Crystal record: Ba3SiSe (Imma)

This crystal was modelled from Ba3SiO (Imma; itself a constructed crystal) by replacing O by Se.

Method
The geometry is from r2SCAN (VASP, 520 eV cutoff) under symmetry constraints. Values from the hybrid HSE06 (VASP), PBEsol (VASP) and the machine-learned potential MACE-MPA-0+D3(BJ) follow a separate relaxation.

Computing times, on virtual CPUs of a shared Intel Xeon server
Method | k-points | One run
r2SCAN (VASP) | 5×5×5 | 5 min on 8 CPUs
PBEsol (VASP) | 5×5×5 | 4.3 min on 4 CPUs
mBJ (VASP) | 5×5×5 | 10 min on 4 CPUs
HSE06 (VASP) | 2×2×2 | 2.6 min on 16 CPUs
MACE-MPA-0+D3(BJ) | n/a | under 1 s on 1 CPU
One run is the wall time to compute the 10-atom cell from scratch, at fixed geometry with those k-points, plus any analysis of its bands, orbitals and charges, which differs between methods. Semilocal runs correct the energies, forces and stresses of HSE06 (VASP) for a coarse k-mesh, and a single run's time leaves them out.

The HSE06 k-mesh is coarse, which can put its gap about 0.05 eV off.

Structure
{"space_group": "Imma (No. 74)", "abc_angstrom": [8.486, 12.598, 8.153], "angles": [90, 90, 90], "sites": [["Se", "4a", 0, 0, 0], ["Si", "4e", 0, 0.25, 0.4565], ["Ba", "4e", 0, 0.75, 0.1501], ["Ba", "8g", 0.25, 0.0884, 0.25]]}

Stability
At 0 K, SG4 in the program VASP finds it unstable, with imaginary vibration at the zone centre (down to 29i cm⁻¹).

Properties
Property | r2SCAN | HSE06 | PBEsol | MACE-MPA-0+D3(BJ)
Band gap (eV) | 0.44 | 0.57 | 0.16 | n/a
Formation energy (eV/atom) | −1.067 | −1.000 | −0.884 | −0.842
Volume per atom (Å³) | 43.58 | 43.39 | 41.56 | 41.87
Bulk modulus (GPa) | 25 | n/a | 26 | 29
Harmonic-mean electron mass (m_e) | 0.429 | 0.376 | n/a | n/a
Harmonic-mean hole mass (m_e) | 1.07 | 1.24 | n/a | n/a
Shear modulus (GPa) | 9 | n/a | 9 | 7
Debye temperature from elasticity (K) | 143 | n/a | 139 | 127
Highest TO phonon at Γ (cm⁻¹) | n/a | n/a | n/a | 222

In r2SCAN the gap is indirect; the valence edge is mainly Si p. The hybrid LC-ωPBE in the program VASP has no result, as it failed a test of convergence.